Relaxed structures from a DFT study of CH2C(O)CHNCH adsorbed on Cu(111)

They can include metastable forms and reference structures, such as a clean host or a free molecule. Learned potentials proposed many of the starting structures, and made any amorphous part.

A slab (C4Cu64H4NO), relaxed in rev-vdW-DF2 with the first 32 atoms held:
74
Lattice="10.2041 0 0 -5.102 8.837 0 0 0 22.5" pbc="T T F"
Cu 1.276 0.736 6
Cu 3.826 0.736 6
Cu 6.378 0.736 6
Cu 8.929 0.736 6
Cu 0 2.946 6
Cu 2.551 2.946 6
Cu 5.102 2.946 6
Cu 7.653 2.946 6
Cu -1.276 5.155 6
Cu 1.275 5.155 6
Cu 3.826 5.155 6
Cu 6.378 5.155 6
Cu -2.551 7.364 6
Cu 0 7.364 6
Cu 2.551 7.364 6
Cu 5.102 7.364 6
Cu 0 0 8.083
Cu 2.551 0 8.083
Cu 5.102 0 8.083
Cu 7.653 0 8.083
Cu -1.276 2.209 8.083
Cu 1.275 2.209 8.083
Cu 3.826 2.209 8.083
Cu 6.378 2.209 8.083
Cu -2.551 4.418 8.083
Cu 0 4.418 8.083
Cu 2.551 4.418 8.083
Cu 5.102 4.418 8.083
Cu -3.827 6.628 8.083
Cu -1.276 6.628 8.083
Cu 1.276 6.628 8.083
Cu 3.826 6.628 8.083
Cu 2.529 1.492 10.142
Cu 5.077 1.489 10.141
Cu 3.802 3.703 10.135
Cu -2.585 5.901 10.128
Cu 2.505 5.905 10.138
Cu 5.065 5.917 10.127
Cu -3.852 8.123 10.132
Cu 1.244 8.12 10.141
Cu 3.796 8.125 10.126
Cu -0.019 1.517 10.16
Cu 7.629 1.514 10.16
Cu -1.309 3.68 10.205
Cu 1.235 3.72 10.186
Cu 6.368 3.69 10.163
Cu -0.048 5.898 10.186
Cu -1.284 8.1 10.169
Cu 1.276 0.732 12.19
Cu 3.808 0.739 12.209
Cu 8.911 0.741 12.167
Cu 6.339 0.752 12.186
Cu 2.563 2.967 12.192
Cu 5.039 2.957 12.197
Cu -1.443 5.181 12.195
Cu 3.792 5.181 12.191
Cu 6.274 5.201 12.166
Cu -2.596 7.398 12.182
Cu 2.565 7.415 12.163
Cu 5.071 7.395 12.199
Cu 0.062 2.938 12.263
Cu 7.532 2.934 12.334
Cu 1.262 5.226 12.284
Cu 0.028 7.385 12.297
C 0.735 6.261 14.025
O -0.181 3.059 14.231
C -1.322 3.652 14.347
C 7.645 2.918 14.41
C -1.384 5.13 14.378
H 1.561 6.673 14.625
H 7.748 1.88 14.737
N -0.263 5.83 14.687
H 6.773 3.439 14.816
H -2.31 5.554 14.783

A slab (C4Cu64H4NO), relaxed in rev-vdW-DF2 with the first 32 atoms held:
74
Lattice="10.2041 0 0 -5.102 8.837 0 0 0 22.5" pbc="T T F"
Cu 1.276 0.736 6
Cu 3.826 0.736 6
Cu 6.378 0.736 6
Cu 8.929 0.736 6
Cu 0 2.946 6
Cu 2.551 2.946 6
Cu 5.102 2.946 6
Cu 7.653 2.946 6
Cu -1.276 5.155 6
Cu 1.275 5.155 6
Cu 3.826 5.155 6
Cu 6.378 5.155 6
Cu -2.551 7.364 6
Cu 0 7.364 6
Cu 2.551 7.364 6
Cu 5.102 7.364 6
Cu 0 0 8.083
Cu 2.551 0 8.083
Cu 5.102 0 8.083
Cu 7.653 0 8.083
Cu -1.276 2.209 8.083
Cu 1.275 2.209 8.083
Cu 3.826 2.209 8.083
Cu 6.378 2.209 8.083
Cu -2.551 4.418 8.083
Cu 0 4.418 8.083
Cu 2.551 4.418 8.083
Cu 5.102 4.418 8.083
Cu -3.827 6.628 8.083
Cu -1.276 6.628 8.083
Cu 1.276 6.628 8.083
Cu 3.826 6.628 8.083
Cu 2.524 1.489 10.139
Cu -1.308 3.704 10.134
Cu 1.243 3.686 10.149
Cu -0.028 5.898 10.14
Cu 2.531 5.892 10.128
Cu 5.076 5.907 10.137
Cu -3.855 8.117 10.137
Cu -1.3 8.118 10.135
Cu 1.245 8.124 10.146
Cu 3.784 8.13 10.147
Cu -0.057 1.487 10.178
Cu 5.093 1.483 10.17
Cu 7.615 1.511 10.188
Cu 3.821 3.682 10.16
Cu 6.353 3.717 10.201
Cu -2.593 5.91 10.166
Cu 6.321 0.656 12.241
Cu 1.24 0.77 12.204
Cu 3.774 0.751 12.196
Cu -0.027 2.992 12.216
Cu 2.519 2.958 12.205
Cu 7.679 3.107 12.215
Cu -1.292 5.239 12.202
Cu 1.252 5.164 12.197
Cu 3.793 5.158 12.2
Cu 2.514 7.31 12.162
Cu -2.576 7.437 12.199
Cu -0.046 7.364 12.192
Cu 5.054 7.43 12.168
Cu 8.885 0.719 12.268
Cu 5.086 2.914 12.262
Cu 6.309 5.309 12.296
O 7.458 1.002 13.933
C 7.336 2.296 14.203
C -1.705 3.123 14.235
C 5.935 5.231 14.242
H -0.768 2.59 14.428
C 5.991 2.836 14.387
H 5.243 2.113 14.733
H -1.778 4.113 14.688
N 5.847 4.119 14.837
H 5.931 6.136 14.87

A slab (C4Cu64H4NO), relaxed in rev-vdW-DF2 with the first 32 atoms held:
74
Lattice="10.2041 0 0 -5.102 8.837 0 0 0 22.5" pbc="T T F"
Cu 1.276 0.736 6
Cu 3.826 0.736 6
Cu 6.378 0.736 6
Cu 8.929 0.736 6
Cu 0 2.946 6
Cu 2.551 2.946 6
Cu 5.102 2.946 6
Cu 7.653 2.946 6
Cu -1.276 5.155 6
Cu 1.275 5.155 6
Cu 3.826 5.155 6
Cu 6.378 5.155 6
Cu -2.551 7.364 6
Cu 0 7.364 6
Cu 2.551 7.364 6
Cu 5.102 7.364 6
Cu 0 0 8.083
Cu 2.551 0 8.083
Cu 5.102 0 8.083
Cu 7.653 0 8.083
Cu -1.276 2.209 8.083
Cu 1.275 2.209 8.083
Cu 3.826 2.209 8.083
Cu 6.378 2.209 8.083
Cu -2.551 4.418 8.083
Cu 0 4.418 8.083
Cu 2.551 4.418 8.083
Cu 5.102 4.418 8.083
Cu -3.827 6.628 8.083
Cu -1.276 6.628 8.083
Cu 1.276 6.628 8.083
Cu 3.826 6.628 8.083
Cu 2.517 1.492 10.134
Cu -1.3 3.693 10.132
Cu 1.255 3.707 10.124
Cu 3.817 3.694 10.141
Cu -0.034 5.913 10.133
Cu 2.522 5.916 10.127
Cu 5.08 5.902 10.145
Cu -3.857 8.118 10.14
Cu -1.31 8.118 10.138
Cu -0.047 1.482 10.161
Cu 5.082 1.508 10.186
Cu 7.626 1.471 10.204
Cu 6.369 3.683 10.189
Cu -2.608 5.891 10.175
Cu 1.235 8.143 10.162
Cu 3.792 8.136 10.157
Cu 1.27 0.747 12.198
Cu 3.744 0.753 12.189
Cu 0.035 2.991 12.162
Cu 2.516 2.97 12.187
Cu 7.761 2.962 12.206
Cu -1.303 5.187 12.187
Cu 1.233 5.185 12.198
Cu 3.738 5.199 12.169
Cu -2.602 7.365 12.207
Cu -0.073 7.359 12.19
Cu 2.497 7.367 12.168
Cu 5.074 7.373 12.185
Cu 6.245 0.73 12.26
Cu 8.981 0.713 12.325
Cu 5.045 3.022 12.292
Cu 6.284 5.166 12.305
C 5.605 4.105 14.036
O 6.46 0.887 14.228
C 7.611 1.459 14.346
C 8.836 0.698 14.393
C 7.697 2.932 14.404
H 4.777 4.513 14.637
N 6.586 3.645 14.708
H 3.609 8.501 14.727
H -0.485 1.198 14.802
H -1.574 3.34 14.809

A slab (C4Cu64H4NO), relaxed in rev-vdW-DF2 with the first 32 atoms held:
74
Lattice="10.2041 0 0 -5.102 8.837 0 0 0 22.5" pbc="T T F"
Cu 1.276 0.736 6
Cu 3.826 0.736 6
Cu 6.378 0.736 6
Cu 8.929 0.736 6
Cu 0 2.946 6
Cu 2.551 2.946 6
Cu 5.102 2.946 6
Cu 7.653 2.946 6
Cu -1.276 5.155 6
Cu 1.275 5.155 6
Cu 3.826 5.155 6
Cu 6.378 5.155 6
Cu -2.551 7.364 6
Cu 0 7.364 6
Cu 2.551 7.364 6
Cu 5.102 7.364 6
Cu 0 0 8.083
Cu 2.551 0 8.083
Cu 5.102 0 8.083
Cu 7.653 0 8.083
Cu -1.276 2.209 8.083
Cu 1.275 2.209 8.083
Cu 3.826 2.209 8.083
Cu 6.378 2.209 8.083
Cu -2.551 4.418 8.083
Cu 0 4.418 8.083
Cu 2.551 4.418 8.083
Cu 5.102 4.418 8.083
Cu -3.827 6.628 8.083
Cu -1.276 6.628 8.083
Cu 1.276 6.628 8.083
Cu 3.826 6.628 8.083
Cu 5.063 1.496 10.131
Cu 1.238 3.697 10.14
Cu 3.807 3.702 10.122
Cu 2.528 5.907 10.136
Cu 5.083 5.91 10.139
Cu -1.311 8.115 10.139
Cu 1.246 8.108 10.134
Cu 3.794 8.124 10.145
Cu -0.055 1.486 10.197
Cu 2.5 1.492 10.157
Cu 7.632 1.475 10.159
Cu -1.303 3.699 10.216
Cu 6.37 3.69 10.152
Cu -2.561 5.902 10.162
Cu -0.044 5.9 10.156
Cu -3.862 8.14 10.167
Cu 6.26 0.733 12.169
Cu 3.78 0.761 12.206
Cu 7.577 2.89 12.244
Cu 0.06 3.017 12.209
Cu 2.582 2.998 12.164
Cu 5.066 2.967 12.199
Cu 1.269 5.198 12.186
Cu 3.809 5.175 12.196
Cu 6.342 5.171 12.189
Cu 2.479 7.339 12.191
Cu -2.594 7.405 12.202
Cu -0.048 7.405 12.186
Cu 5.067 7.36 12.185
Cu 8.791 0.632 12.266
Cu 1.26 0.765 12.273
Cu -1.295 5.219 12.319
O 0.277 1.984 13.972
C 8.948 0.196 14.348
C 9.264 1.579 14.258
C -1.227 4.899 14.263
C 8.204 2.591 14.439
H 4.68 8.359 14.558
N -1.635 3.836 14.796
H 2.882 8.744 14.774
H 7.256 2.236 14.858
H -0.824 5.675 14.933

A slab (C4Cu64H4NO), relaxed in rev-vdW-DF2 with the first 32 atoms held:
74
Lattice="10.2041 0 0 -5.102 8.837 0 0 0 22.5" pbc="T T F"
Cu 1.276 0.736 6
Cu 3.826 0.736 6
Cu 6.378 0.736 6
Cu 8.929 0.736 6
Cu 0 2.946 6
Cu 2.551 2.946 6
Cu 5.102 2.946 6
Cu 7.653 2.946 6
Cu -1.276 5.155 6
Cu 1.275 5.155 6
Cu 3.826 5.155 6
Cu 6.378 5.155 6
Cu -2.551 7.364 6
Cu 0 7.364 6
Cu 2.551 7.364 6
Cu 5.102 7.364 6
Cu 0 0 8.083
Cu 2.551 0 8.083
Cu 5.102 0 8.083
Cu 7.653 0 8.083
Cu -1.276 2.209 8.083
Cu 1.275 2.209 8.083
Cu 3.826 2.209 8.083
Cu 6.378 2.209 8.083
Cu -2.551 4.418 8.083
Cu 0 4.418 8.083
Cu 2.551 4.418 8.083
Cu 5.102 4.418 8.083
Cu -3.827 6.628 8.083
Cu -1.276 6.628 8.083
Cu 1.276 6.628 8.083
Cu 3.826 6.628 8.083
Cu 2.504 1.47 10.148
Cu 5.069 1.497 10.128
Cu 7.632 1.499 10.136
Cu 6.344 3.704 10.133
Cu -2.592 5.903 10.135
Cu 2.517 5.904 10.136
Cu -1.311 8.105 10.133
Cu 1.243 8.12 10.134
Cu 3.805 8.12 10.133
Cu -0.004 1.502 10.205
Cu -1.288 3.691 10.159
Cu 1.247 3.692 10.209
Cu 3.779 3.708 10.166
Cu -0.009 5.891 10.167
Cu 5.05 5.909 10.166
Cu -3.856 8.133 10.153
Cu 3.848 0.705 12.162
Cu 6.345 0.767 12.204
Cu 8.865 0.759 12.18
Cu 2.59 2.847 12.193
Cu 5.085 2.966 12.182
Cu 7.579 2.98 12.188
Cu -1.332 5.214 12.191
Cu 6.318 5.177 12.204
Cu -2.578 7.353 12.192
Cu -0.032 7.389 12.201
Cu 2.516 7.442 12.162
Cu 5.059 7.384 12.19
Cu 1.263 0.662 12.326
Cu -0.105 3.035 12.265
Cu 1.273 5.225 12.284
Cu 3.758 5.227 12.288
C 2.413 5.259 14.028
O 0.088 2.866 14.236
C 1.172 2.173 14.343
C 1.155 0.735 14.402
C 2.484 2.857 14.364
H 2.365 6.178 14.633
H 0.203 0.303 14.722
N 2.535 4.176 14.684
H 2.04 0.237 14.808
H 3.317 2.263 14.761
